Relaxed surfaces of Ir3Os7Si10La10 (P-4m2)

Miller indices refer to the conventional cell with roughly a = 4.2 Å, c = 36.5 Å. A slab's termination, or an adsorbate's site, needn't be the most stable one. Unless it was free, the lattice is the bulk crystal's, which may come from another functional.

A (114) slab (12 Ir, 40 La, 28 Os and 40 Si atoms), relaxed in r2SCAN with the first 46 atoms held:
120
Lattice="5.9583 0 0 0 38.4402 0 0 0 27.911" pbc="T T F"
La 4.469 10.344 11.825
Si 4.469 29.432 11.782
La 1.49 30.458 12.117
Si 1.49 11.377 12.162
Os 0 35.67 12.249
Ir 2.979 35.67 12.249
Si 1.49 21.522 12.336
La 1.49 2.441 12.381
Si 4.469 3.467 12.716
La 4.469 22.555 12.673
Ir 0 27.792 12.814
Os 2.979 27.792 12.814
Si 4.469 13.654 12.904
La 4.469 33.003 12.946
La 1.49 14.705 13.247
Si 1.49 34.027 13.28
Os 0 19.922 13.381
Os 2.979 19.921 13.381
Si 1.49 5.825 13.485
La 1.49 25.119 13.509
La 4.469 6.856 13.821
Si 4.469 26.151 13.845
Os 0 12.055 13.95
Os 2.979 12.054 13.949
La 4.469 17.27 14.083
Si 4.469 36.389 14.05
Si 1.49 18.322 14.426
La 1.49 37.413 14.384
Os 0 4.183 14.516
Ir 2.979 4.184 14.517
Si 1.49 28.508 14.614
La 1.49 9.42 14.657
La 4.469 29.535 14.949
Si 4.469 10.454 14.994
Ir 0 34.746 15.081
Os 2.979 34.746 15.081
La 4.469 1.517 15.214
Si 4.469 20.598 15.168
Si 1.49 2.543 15.548
La 1.49 21.632 15.505
Os 0 26.869 15.646
Ir 2.979 26.868 15.646
Si 1.49 12.73 15.736
La 1.49 32.079 15.779
La 4.469 13.781 16.079
Si 4.469 33.104 16.112
Si 1.509 7.906 7.96
La 4.499 8.609 8.031
Si 4.491 38.373 8.411
La 1.529 0.662 8.533
La 1.502 11.494 8.906
Si 1.509 30.378 8.911
Os 0.113 6.307 9.023
Ir 2.909 6.287 9.009
La 4.509 31.156 9.09
La 4.477 3.734 9.286
Si 4.48 12.101 9.383
Si 4.47 22.512 9.481
Os 3.091 36.842 9.549
Ir 5.892 36.823 9.538
La 1.494 23.276 9.669
Si 1.495 4.485 9.879
La 1.494 34.274 9.865
Os 0.105 28.872 10.069
Ir 2.915 28.854 10.058
Si 1.495 14.641 10.179
La 4.473 15.419 10.2
Si 4.475 35.036 10.447
La 4.467 26.31 10.456
Os 3.06 20.97 10.608
Os 5.877 20.971 10.609
Si 4.468 6.793 10.737
La 1.491 18.504 10.885
Os 0.002 13.008 11.031
Os 2.984 13.001 11.027
Si 1.494 27.109 11.021
La 1.468 7.854 11.119
Si 1.49 37.364 11.271
Si 4.47 19.269 11.586
La 4.447 38.412 11.619
Ir 0.004 5.081 11.705
Os 2.976 5.079 11.703
Os 2.996 18.993 16.218
Os 5.95 19.001 16.22
Si 4.473 4.844 16.323
La 4.444 24.124 16.29
Si 1.488 25.174 16.622
Os 0.003 11.125 16.791
Os 2.978 11.126 16.793
La 1.488 5.621 16.861
La 1.495 16.321 16.903
Si 1.498 35.43 16.874
Si 4.477 17.319 17.221
Os 3.085 3.077 17.267
Ir 5.892 3.093 17.276
Si 4.474 27.501 17.446
La 4.475 36.213 17.454
Si 1.491 9.509 17.82
Os 0.107 33.662 17.825
Ir 2.916 33.681 17.836
La 4.471 8.542 17.903
Si 1.499 19.612 18.006
La 1.495 28.26 18.032
La 1.529 0.799 18.257
Os 3.091 25.692 18.348
Si 4.487 1.557 18.415
Ir 5.89 25.712 18.359
Si 4.471 11.889 18.548
La 4.483 20.361 18.765
La 4.511 31.379 18.809
Os 0.085 17.892 18.958
Os 2.909 17.89 18.955
Si 1.511 32.155 18.984
La 1.491 12.638 19.229
La 1.526 23.458 19.401
Os 2.985 10.301 19.486
Os 5.954 10.299 19.486
Si 4.491 24.172 19.506
La 4.475 15.608 19.929
Si 1.496 16.359 20.099
